Relaxed structures: Ba0.5Sr0.5Zr0.5Sn0.5O3/LaScO3 on Ba0.5Sr0.5Zr0.5Sn0.5O3(001)

Each layer is strained to the substrate's lattice, and an alloy is one ordered cell. In a superlattice, the layers' middles were held while the interfaces relaxed.

Bulk Ba0.5Sr0.5Zr0.5Sn0.5O3, strained in its (001) plane, started from a⁻a⁻c⁻ tilts (Ba0.5Sr0.5Zr0.5Sn0.5O3), relaxed in r2SCAN:
{"group": "P-1", "cell": {"a": 5.831, "b": 5.831, "c": 8.249, "alpha": 90.0, "beta": 90.01, "gamma": 90.0}, "sites": [["Ba", "2i", 0.0041, 0.4961, 0.25], ["O", "2i", 0.0371, 0.0261, 0.7484], ["O", "2i", 0.2374, 0.7404, 0.5008], ["O", "2i", 0.2404, 0.7374, 0.9994], ["O", "2i", 0.2664, 0.2303, 0.469], ["O", "2i", 0.2696, 0.2337, 0.031], ["O", "2i", 0.4751, 0.4616, 0.7516], ["Sn", "1b", 0, 0, 0.5], ["Sn", "1e", 0.5, 0.5, 0], ["Sr", "2i", 0.4939, 0.0056, 0.75], ["Zr", "1a", 0, 0, 0], ["Zr", "1h", 0.5, 0.5, 0.5]]}

Bulk LaScO3, strained in its (001) plane, started from a⁻a⁻c⁺ tilts (LaScO3), relaxed in r2SCAN:
{"group": "Pnma", "cell": {"a": 5.831, "b": 7.991, "c": 5.831}, "sites": [["La", "4c", 0.0421, 0.75, 0.4918], ["O", "4c", 0.0343, 0.25, 0.101], ["O", "8d", 0.2042, 0.0522, 0.7061], ["Sc", "4a", 0, 0, 0]]}

Bulk LaScO3, strained in its (001) plane, started from a⁻a⁻c⁻ tilts (LaScO3), relaxed in r2SCAN:
{"group": "C2/c", "cell": {"a": 9.85, "b": 5.831, "c": 5.831, "beta": 125.62}, "sites": [["La", "4e", 0, 0.2435, 0.25], ["O", "4e", 0, 0.1643, 0.75], ["O", "8f", 0.2109, 0.4466, 0.6582], ["Sc", "4c", 0.25, 0.25, 0]]}

A superlattice of the two layers (5 Ba, 13 La, 72 O, 13 Sc, 5 Sn, 6 Sr and 6 Zr atoms), relaxed in r2SCAN:
120
Lattice="5.831 0 0 0 5.831 0 0.0024 0.0024 48.6559" pbc="T T T"
Zr 5.807 0.014 0.021
Sc 2.975 2.944 0.013
O 4.146 1.192 0.121
O 4.704 4.077 0.288
O 0.238 0.158 2.081
O 2.586 2.857 2.063
Ba 2.938 5.78 2.076
Sr 0.016 2.845 2.171
O 4.453 4.3 3.879
O 4.342 1.404 4.044
Zr 2.895 2.911 4.115
Sn 5.828 5.819 4.138
O 1.464 4.402 4.224
O 1.358 1.516 4.396
Ba 2.896 0.018 6.192
O 3.157 3.04 6.205
Sr 5.8 2.95 6.2
O 5.647 5.637 6.182
O 1.363 1.573 7.993
Zr 0.001 0.001 8.249
O 4.301 1.403 8.249
Sn 2.916 2.916 8.249
O 1.532 4.43 8.249
O 4.469 4.26 8.504
O 0.15 0.221 10.324
O 2.696 2.768 10.298
Sr 0.035 2.883 10.311
Ba 2.94 5.809 10.311
O 4.489 4.279 12.118
Sn 0.001 0.001 12.373
O 4.319 1.386 12.371
Zr 2.917 2.917 12.373
O 1.515 4.448 12.375
O 1.345 1.554 12.629
Ba 2.894 0.025 14.435
Sr 5.799 2.951 14.435
O 3.138 3.065 14.449
O 5.683 5.613 14.422
O 1.373 1.549 16.244
O 1.498 4.404 16.421
Sn 2.898 2.919 16.503
Zr 0.005 5.812 16.501
O 4.32 1.43 16.575
O 4.438 4.279 16.752
Sr 5.822 2.826 18.5
O 0.249 0.145 18.587
O 2.586 2.861 18.555
Ba 2.936 5.804 18.559
O 4.596 4.21 20.304
O 4.271 1.334 20.41
Sn 0.003 0.019 20.645
Zr 2.972 2.951 20.634
O 1.653 4.585 20.942
O 1.361 1.574 20.964
O 3.363 2.781 22.637
O 5.323 5.711 22.627
Sr 0.044 3.096 22.688
La 2.891 0.262 22.762
O 1.285 1.668 24.299
O 1.784 4.687 24.301
Sc 2.91 2.93 24.68
Sc 0.045 5.822 24.67
O 4.138 1.194 25.017
O 4.641 4.125 25.083
O 0.584 0.196 26.673
La 5.792 2.678 26.656
O 2.336 3.127 26.674
La 2.974 5.6 26.651
O 4.128 1.203 28.236
O 4.64 4.109 28.251
Sc 0.005 0.005 28.668
Sc 2.925 2.925 28.67
O 1.211 1.728 29.089
O 1.72 4.645 29.092
La 2.869 0.25 30.67
O 3.51 2.717 30.672
La 0.054 3.165 30.666
O 5.244 5.636 30.671
O 1.204 1.727 32.256
O 1.716 4.643 32.256
Sc 0.002 0.002 32.673
Sc 2.918 2.918 32.673
O 4.119 1.193 33.09
O 4.632 4.108 33.09
O 0.591 0.202 34.671
La 5.786 2.673 34.671
O 2.329 3.118 34.671
La 2.966 5.588 34.671
O 4.119 1.193 36.252
O 4.632 4.108 36.252
Sc 0.002 0.002 36.669
Sc 2.918 2.918 36.669
O 1.204 1.727 37.086
O 1.716 4.643 37.086
La 2.87 0.248 38.667
O 3.507 2.718 38.667
La 0.05 3.163 38.667
O 5.244 5.633 38.667
O 1.206 1.727 40.244
O 1.717 4.644 40.246
Sc 0.005 0.003 40.657
Sc 2.919 2.919 40.66
O 4.124 1.196 41.083
O 4.633 4.111 41.079
O 0.596 0.206 42.653
La 5.789 2.672 42.654
O 2.328 3.118 42.652
La 2.972 5.588 42.658
O 4.641 4.105 44.229
O 4.117 1.182 44.263
Sc 0.02 5.818 44.634
Sc 2.913 2.929 44.651
O 1.206 1.721 45.076
O 1.726 4.65 45.052
La 2.885 0.271 46.636
O 3.481 2.772 46.628
O 5.295 5.617 46.641
La 0.034 3.127 46.672
O 1.272 1.638 48.232
O 1.688 4.602 48.266
